Relaxed structures from a DFT study of Bi on Sn's site in SnO2 (P42/mnm)

They can include metastable forms, forms that only their symmetry keeps from distorting, and reference structures, such as a clean host or a free molecule. Many lattices were held, and may come from another functional. Learned potentials proposed many of the starting structures, and made any amorphous part.

A supercell with the defect (1 Bi, 80 O and 39 Sn atoms, charge -1), relaxed in r2SCAN:
120
Lattice="9.5191 -4.7596 -6.4013 -4.7596 -9.5191 6.4013 -9.5191 4.7596 -6.4013" pbc="T T T"
O 0.906 -0.904 -11.197
O 1.449 -3.318 -9.569
O -1.441 -1.476 -9.607
Sn -0.007 -0.001 -9.602
O -3.293 1.455 -9.613
O -3.838 -5.688 -8.001
O -0.92 -3.861 -8.002
O 3.837 -3.839 -8.002
Sn -2.353 -2.411 -8.002
Sn 2.38 -2.379 -8.002
O -3.772 -0.975 -8.002
O 0.922 -0.92 -8.002
O -5.569 0.803 -8.002
O -3.324 -8.045 -6.387
O -1.462 -6.226 -6.416
O 3.313 -6.22 -6.401
Sn -4.759 -4.76 -6.403
Sn 0.003 -4.782 -6.405
Sn 4.766 -4.758 -6.402
O -3.304 -3.319 -6.4
O 1.45 -3.318 -6.434
O 6.199 -3.283 -6.397
O -6.195 -1.474 -6.387
O -1.44 -1.476 -6.396
Sn -4.71 -0.044 -6.391
Sn -0.007 -0.001 -6.402
O -3.293 1.456 -6.39
O -8.119 1.396 -6.207
Sn 2.38 -2.38 -4.855
O -5.707 -8.573 -4.785
O 3.84 -8.595 -4.805
O -0.892 -8.532 -4.779
Sn 7.148 -7.163 -4.8
Sn -7.149 -7.115 -4.802
Sn -2.381 -7.13 -4.8
Sn 2.381 -7.15 -4.802
O -3.839 -5.685 -4.797
O 0.892 -5.747 -4.823
O 5.707 -5.705 -4.817
O -0.971 -3.889 -4.827
O 3.854 -3.855 -4.807
O -5.679 -3.835 -4.797
Sn -7.138 -2.39 -4.8
Sn -2.371 -2.404 -4.802
O -8.628 -0.988 -4.779
O -3.812 -0.945 -4.785
O 0.907 -0.904 -4.806
O -5.666 0.905 -4.796
Sn -7.14 2.38 -4.747
O 1.401 -3.364 -3.395
O -1.449 -10.961 -3.168
Sn -0.002 -9.496 -3.197
Sn 4.76 -9.52 -3.199
O -3.313 -8.059 -3.201
O 1.462 -8.053 -3.186
O 6.216 -8.078 -3.202
O -6.222 -6.201 -3.192
O -1.474 -6.204 -3.188
O 3.324 -6.234 -3.216
Sn -4.759 -4.76 -3.199
Sn -0.009 -4.777 -3.22
Sn 4.809 -4.804 -3.211
Sn -9.51 -4.742 -3.219
O -8.045 -3.315 -3.188
O -3.298 -3.318 -3.192
O -10.981 -1.466 -3.186
O -6.206 -1.46 -3.201
O -1.467 -1.456 -3.212
Sn -9.517 -0.023 -3.197
Sn -4.754 0.002 -3.2
O -3.321 1.477 -3.206
Sn 2.353 -11.867 -1.6
O 0.92 -10.417 -1.6
O -5.692 -8.594 -1.6
O -0.927 -8.573 -1.6
O 3.839 -8.592 -1.6
Sn -7.154 -7.139 -1.6
Sn -2.396 -7.142 -1.6
Sn 2.396 -7.121 -1.6
O -8.626 -5.701 -1.6
O -3.845 -5.69 -1.6
O 0.945 -5.66 -1.6
O -10.465 -3.86 -1.6
O -5.674 -3.829 -1.6
O -0.893 -3.819 -1.601
Sn -11.915 -2.397 -1.6
Sn -7.123 -2.377 -1.6
Sn -2.367 -2.381 -1.6
Bi 2.381 -2.379 -1.6
O -8.593 -0.946 -1.6
O -3.827 -0.925 -1.6
O 0.81 -0.803 -1.6
Sn 4.71 -14.236 0.011
O -1.448 -10.961 -0.033
O 3.303 -10.96 0.001
Sn -0.002 -9.496 -0.003
O -3.313 -8.059 0.001
O 1.462 -8.053 -0.014
O -6.222 -6.201 -0.009
O -1.474 -6.203 -0.013
Sn -4.759 -4.76 -0.002
Sn -0.009 -4.777 0.019
Sn -9.51 -4.742 0.019
O -8.045 -3.315 -0.013
O -3.298 -3.318 -0.009
O -1.467 -1.456 0.011
O -10.918 -6.156 0.195
O 0.971 -10.389 1.575
O -5.707 -8.573 1.584
O -0.892 -8.532 1.578
Sn -7.149 -7.115 1.601
Sn -2.38 -7.13 1.599
O -3.839 -5.684 1.597
O -8.548 -5.629 1.626
O -0.971 -3.89 1.626
O -1.399 -10.916 3.006
Sn -4.809 -9.476 3.19
O -3.324 -8.045 3.186
O -6.216 -6.2 3.2
O -5.748 -8.544 4.801

A supercell with the defect (1 Bi, 80 O and 39 Sn atoms, charge +1), relaxed in r2SCAN:
120
Lattice="9.5191 -4.7596 -6.4013 -4.7596 -9.5191 6.4013 -9.5191 4.7596 -6.4013" pbc="T T T"
O 0.932 -0.928 -11.211
O 1.464 -3.299 -9.599
O -1.449 -1.458 -9.597
Sn 0 0 -9.642
O -3.303 1.451 -9.597
O -3.843 -5.682 -8.002
O 3.856 -3.851 -7.998
O -0.919 -3.826 -8
Sn -2.401 -2.409 -8.022
Sn 2.417 -2.41 -8.002
O -3.824 -0.933 -7.997
O 0.939 -0.934 -8.031
O -5.672 0.924 -8.004
O -3.312 -8.061 -6.401
O -1.459 -6.209 -6.401
O 3.314 -6.223 -6.401
Sn -4.77 -4.762 -6.401
Sn 0.001 -4.761 -6.401
Sn 4.78 -4.784 -6.401
O -3.3 -3.31 -6.401
O 1.451 -3.288 -6.401
O 6.211 -3.308 -6.401
O -6.214 -1.457 -6.401
O -1.47 -1.475 -6.401
Sn -4.762 -0.007 -6.401
Bi 0 0 -6.402
O -3.293 1.443 -6.401
O -8.051 1.453 -6.401
O -5.691 -8.591 -4.81
O -0.941 -8.586 -4.796
O 3.826 -8.605 -4.804
Sn -7.152 -7.138 -4.802
Sn -2.389 -7.132 -4.806
Sn 2.38 -7.139 -4.802
Sn 7.149 -7.147 -4.806
O -3.843 -5.682 -4.8
O 0.933 -5.674 -4.803
O 5.7 -5.692 -4.796
O 3.855 -3.851 -4.805
O -5.683 -3.834 -4.799
O -0.919 -3.826 -4.803
Sn -7.139 -2.38 -4.8
Sn -2.401 -2.409 -4.781
Sn 2.417 -2.41 -4.801
O -8.595 -0.926 -4.799
O -3.824 -0.933 -4.806
O 0.939 -0.934 -4.772
O -5.672 0.924 -4.799
Sn -7.127 2.378 -4.802
O -1.457 -10.97 -3.196
Sn -0.009 -9.505 -3.197
Sn 4.75 -9.525 -3.204
O -3.311 -8.06 -3.195
O 1.451 -8.06 -3.201
O 6.212 -8.077 -3.216
O -6.223 -6.22 -3.198
O -1.452 -6.202 -3.216
O 3.309 -6.219 -3.201
Sn -4.77 -4.765 -3.198
Sn 0.01 -4.754 -3.203
Sn 4.769 -4.774 -3.198
Sn -9.529 -4.745 -3.204
O -8.068 -3.3 -3.2
O -3.307 -3.317 -3.185
O 1.463 -3.298 -3.204
O -6.21 -1.459 -3.2
O -1.449 -1.458 -3.206
O -10.971 -1.442 -3.185
Sn -9.509 0.006 -3.198
Sn -4.75 -0.015 -3.204
Sn 0 0 -3.161
O -3.303 1.451 -3.206
Sn 2.367 -11.897 -1.599
O 0.912 -10.443 -1.603
O -5.698 -8.585 -1.63
O -0.935 -8.586 -1.596
O 3.836 -8.593 -1.602
Sn -7.177 -7.109 -1.601
Sn -2.359 -7.11 -1.621
Sn 2.38 -7.139 -1.601
O -8.615 -5.668 -1.596
O -3.84 -5.693 -1.599
O 0.924 -5.685 -1.602
O -10.46 -3.827 -1.606
O -5.693 -3.845 -1.598
O -0.917 -3.837 -1.601
Sn -11.908 -2.372 -1.596
Sn -7.139 -2.38 -1.6
Sn -2.37 -2.387 -1.596
Sn 2.392 -2.381 -1.599
O -8.586 -0.914 -1.598
O -3.819 -0.933 -1.605
O 0.932 -0.928 -1.592
O -1.467 -10.963 0
O 3.292 -10.972 0
Sn 0.002 -9.512 0
O 1.455 -8.062 0
O -3.29 -8.044 0
O -10.97 -6.211 0
O -6.211 -6.231 0
O -1.459 -6.209 0
Sn -4.76 -4.758 0
Sn 0.011 -4.757 0
Sn -9.54 -4.735 0
O -8.073 -3.296 0
O -3.3 -3.31 0
O -1.448 -1.458 0
Sn 0 0 0
O 0.912 -10.443 1.603
O -5.698 -8.585 1.629
O -0.935 -8.587 1.595
Sn -7.176 -7.109 1.601
Sn -2.359 -7.11 1.62
O -8.615 -5.668 1.597
O -3.84 -5.693 1.599
O -0.917 -3.837 1.601
O -1.457 -10.97 3.195
O -3.311 -8.061 3.195
O -6.223 -6.22 3.197
O -5.691 -8.591 4.809
